Relaxed structures: R-3m Ba3V2O8(0001) on Fd-3m ZnRh2O4(111)

2 cells of Ba3V2O8(0001) on 2 of ZnRh2O4(111), with [1-210] along [1-10]; the film is strained by +4.6% and +4.6% in the plane and −2.7% along its normal. The learned potential PET-MAD placed the film on the substrate, for up to three pairs of terminations. DFT then relaxed up to 6 Å on each side of the interface, with the rest of the substrate held and the rest of the film rigid, and the same atoms of each slab alone.

The interface (18 Ba, 128 O, 40 Rh, 12 V and 20 Zn atoms), relaxed in r2SCAN+rVV10:
218
Lattice="-3.0072 5.2085 0 -9.0215 -5.2085 0 0 0 57.6" pbc="T T F"
Rh -3.06 5.176 6.577
Zn -8.978 -1.714 7.72
O -9.037 -3.63 7.837
O -10.666 -0.806 7.837
Zn -6.087 3.428 7.79
O -4.386 4.411 7.872
O -7.41 -0.807 7.962
O -4.621 -0.787 7.965
O -5.997 1.598 7.967
O -9.022 1.732 8.049
O -3.004 1.735 8.049
Rh -6.011 -1.728 9.038
Rh -10.523 0.867 9.043
Rh -7.507 0.865 9.04
Rh -4.516 0.862 9.048
Rh -1.513 0.866 9.06
Rh -3.011 3.463 9.056
O -7.411 -2.695 10.232
O -4.623 -2.669 10.243
O -6.012 -0.001 10.172
O -9.046 0.136 10.233
O -2.985 0.137 10.25
O -1.628 2.533 10.233
O -4.379 2.554 10.248
O -3.01 5.205 10.165
Zn -9.013 -1.734 10.912
Zn -6.02 3.466 10.91
Rh -9.018 1.737 11.503
Rh -3.01 1.734 11.514
Zn -6.014 0 12.126
Zn 0 0 12.126
O -7.402 -4.273 12.787
O -6.014 -1.87 12.787
O -7.634 0.935 12.787
O -4.395 0.935 12.787
O -1.62 0.935 12.787
O -3.007 3.338 12.787
O -9.021 -1.736 12.882
O -3.007 -1.736 12.882
Rh -7.518 -2.604 13.967
Rh -4.511 -2.604 13.967
Rh -9.021 0 13.967
Rh -3.007 0 13.967
Rh -4.511 2.604 13.967
Rh -1.504 2.604 13.967
O -6.014 -3.472 15.053
O -9.021 -3.338 15.148
O -10.409 -0.935 15.148
O -7.634 -0.935 15.148
O -4.395 -0.935 15.148
O -1.62 -0.935 15.148
O -3.007 1.736 15.053
O -6.014 1.87 15.148
Zn -6.014 0 15.809
Zn 0 0 15.809
Rh -9.021 -1.736 16.423
Rh -3.007 -1.736 16.423
Zn -6.014 -3.472 17.037
Zn -3.007 1.736 17.037
O -10.409 -2.537 17.698
O -7.634 -2.537 17.698
O -4.395 -2.537 17.698
O -9.021 -0.134 17.698
O -3.007 -0.134 17.698
O -4.627 2.671 17.698
O -6.014 0 17.793
O 0 0 17.793
Rh -9.021 -3.472 18.878
Rh -10.525 -0.868 18.878
Rh -7.518 -0.868 18.878
Rh -4.511 -0.868 18.878
Rh -1.504 -0.868 18.878
Rh -6.014 1.736 18.878
O -9.021 -1.736 19.964
O -3.007 -1.736 19.964
O -7.634 -4.407 20.059
O -6.014 -1.602 20.059
O -7.402 0.801 20.059
O -4.627 0.801 20.059
O -1.388 0.801 20.059
O -3.007 3.606 20.059
Zn -6.014 -3.472 20.72
Zn -3.007 1.736 20.72
Rh -6.014 0 21.334
Rh 0 0 21.334
Zn -9.021 -1.736 21.947
Zn -3.007 -1.736 21.947
O -9.021 -3.606 22.609
O -10.641 -0.801 22.609
O -7.402 -0.801 22.609
O -4.627 -0.801 22.609
O -1.388 -0.801 22.609
O -6.014 1.602 22.609
O -6.014 -3.472 22.703
O -3.007 1.736 22.703
Rh -7.518 -4.34 23.789
Rh -6.014 -1.736 23.789
Rh -7.518 0.868 23.789
Rh -4.511 0.868 23.789
Rh -1.504 0.868 23.789
Rh -3.007 3.472 23.789
O -6.014 0 24.874
O 0 0 24.874
O -7.402 -2.671 24.969
O -4.627 -2.671 24.969
O -9.021 0.134 24.969
O -3.007 0.134 24.969
O -4.395 2.537 24.969
O -1.62 2.537 24.969
Zn -9.021 -1.735 25.641
Zn -3.004 -1.735 25.618
Rh -6.014 -3.471 26.238
Rh -3.004 1.738 26.249
Zn -6.006 0.007 26.848
Zn -9.014 -5.204 26.856
O -7.396 -4.264 27.537
O -6.023 -1.865 27.492
O -7.635 0.927 27.495
O -4.402 0.93 27.515
O -1.597 0.969 27.521
O -2.969 3.34 27.519
O -9.007 -1.721 27.623
O -5.989 3.485 27.578
Rh -10.496 -2.584 28.717
Rh -7.492 -2.583 28.704
Rh -4.492 -2.591 28.66
Rh -8.997 0.02 28.705
Rh -2.989 -0.006 28.689
Rh -4.506 2.622 28.689
O -5.974 -3.443 29.732
O -3.017 1.724 29.694
O -4.538 4.322 29.721
O -7.627 -0.925 29.822
O -4.404 -0.931 29.767
O -6.017 1.869 29.771
O -8.981 -3.254 29.961
O -10.331 -0.93 29.961
Zn -5.974 0.03 30.228
Zn -9.001 -5.174 30.294
Rh -8.932 -1.676 31.315
Ba -4.554 -2.611 31.92
Ba -2.411 2.212 32.036
O -6.175 -0.071 32.278
O -0.057 -0.03 32.341
O -7.702 -2.765 32.59
O -9.268 -0.058 32.585
O -3.465 -0.061 32.946
O -4.875 2.296 32.992
V -7.718 -4.441 33.063
V -4.981 0.623 33.319
O -4.929 -2.821 34.528
O -1.846 2.424 34.554
O -7.923 -4.568 34.737
Ba -7.776 -0.99 34.703
Ba -1.633 -0.877 34.697
O -5.396 0.335 34.926
V -4.844 -2.759 36.213
V -1.827 2.456 36.242
O -9.415 -1.966 36.777
O -6.28 -1.968 36.777
O -7.844 0.826 36.781
O -1.83 0.826 36.781
O -6.408 3.242 36.777
O -3.272 3.24 36.777
Ba -7.847 -4.485 37.379
Ba -4.84 0.723 37.379
Ba -7.846 -1.04 38.89
Ba -1.832 -1.04 38.89
O -9.412 -3.557 39.49
O -6.277 -3.563 39.491
O -10.857 -1.144 39.487
O -4.842 -1.144 39.487
O -3.269 1.646 39.491
O -6.404 1.651 39.49
V -4.838 -2.772 40.042
V -1.831 2.437 40.042
O -7.848 -1.014 41.434
O -1.833 -1.014 41.434
Ba -7.846 -4.499 41.585
Ba -4.839 0.71 41.585
O -4.838 -2.777 41.737
O -1.831 2.432 41.737
V -7.846 -1.019 43.131
V -1.832 -1.019 43.131
O -7.844 -2.647 43.685
O -9.287 -0.232 43.682
O -6.408 -0.23 43.682
O -3.273 -0.232 43.682
O -4.837 2.562 43.685
O -3.401 4.978 43.682
Ba -4.84 -2.749 44.283
Ba -1.832 2.46 44.283
Ba -7.846 -4.513 45.795
Ba -4.839 0.696 45.795
O -9.284 -1.826 46.396
O -6.404 -1.821 46.395
O -3.269 -1.826 46.396
O -7.849 0.592 46.392
O -1.835 0.592 46.392
O -3.397 3.388 46.395
V -7.845 -1.035 46.922
V -1.831 -1.035 46.922
O -7.832 -4.461 48.299
O -4.825 0.747 48.299
Ba -4.847 -2.757 48.58
O -7.84 -1.036 48.627
O -1.826 -1.036 48.627
Ba -1.839 2.452 48.58
V -7.846 -4.488 50.004
V -4.839 0.721 50.004
O -10.852 -0.905 50.548
O -4.838 -0.905 50.548
O -9.257 -3.692 50.567
O -6.44 -3.693 50.579
O -6.25 1.516 50.567
O -3.433 1.515 50.579
Ba -7.851 -0.989 51.015
Ba -1.837 -0.989 51.015

The strained slab of R-3m Ba3V2O8(0001) alone (18 Ba, 48 O and 12 V atoms), relaxed in r2SCAN+rVV10:
78
Lattice="-3.0072 5.2085 0 -9.0215 -5.2085 0 0 0 32" pbc="T T F"
Ba -7.731 2.406 6.567
Ba -1.952 2.424 6.564
O -7.394 -2.996 6.891
O -3.613 -0.277 6.866
O -0.381 0.225 7.018
O -9.699 -0.505 7.12
O -4.65 2.319 7.116
O -6.393 0.143 7.162
V -7.839 -4.511 7.559
V -4.827 0.68 7.612
O -4.831 -2.695 8.968
Ba -7.84 -1.257 9.02
O -1.81 2.418 8.972
Ba -1.951 -0.9 9.051
O -7.884 -4.299 9.251
O -4.574 0.543 9.286
V -4.839 -2.756 10.67
V -1.835 2.452 10.671
O -9.415 -1.966 11.199
O -6.28 -1.968 11.199
O -7.844 0.826 11.203
O -1.83 0.826 11.203
O -6.408 3.242 11.199
O -3.273 3.241 11.199
Ba -7.847 -4.485 11.801
Ba -4.84 0.723 11.801
Ba -7.846 -1.04 13.313
Ba -1.832 -1.04 13.313
O -9.412 -3.557 13.913
O -6.277 -3.562 13.914
O -10.857 -1.144 13.91
O -4.842 -1.144 13.91
O -3.269 1.646 13.914
O -6.404 1.652 13.913
V -4.838 -2.772 14.464
V -1.831 2.437 14.464
O -7.848 -1.014 15.857
O -1.833 -1.014 15.857
Ba -7.846 -4.499 16.008
Ba -4.839 0.71 16.008
O -4.838 -2.777 16.16
O -1.831 2.432 16.16
V -7.847 -1.019 17.553
V -1.832 -1.019 17.553
O -7.844 -2.646 18.108
O -9.287 -0.232 18.104
O -6.408 -0.23 18.104
O -3.273 -0.232 18.104
O -4.837 2.562 18.108
O -3.401 4.978 18.104
Ba -4.84 -2.749 18.706
Ba -1.832 2.46 18.706
Ba -7.846 -4.513 20.218
Ba -4.839 0.696 20.218
O -9.284 -1.826 20.819
O -6.404 -1.821 20.818
O -3.269 -1.826 20.819
O -7.85 0.592 20.815
O -1.835 0.592 20.815
O -3.397 3.388 20.818
V -7.846 -1.035 21.344
V -1.831 -1.035 21.344
O -7.832 -4.461 22.722
O -4.825 0.748 22.722
Ba -4.847 -2.757 23.003
Ba -1.839 2.452 23.003
O -7.841 -1.036 23.05
O -1.826 -1.036 23.05
V -7.846 -4.488 24.426
V -4.839 0.721 24.426
O -9.257 -3.692 24.989
O -6.44 -3.693 25.002
O -10.853 -0.905 24.971
O -4.838 -0.905 24.971
O -6.25 1.516 24.989
O -3.433 1.515 25.002
Ba -7.851 -0.989 25.438
Ba -1.837 -0.989 25.438
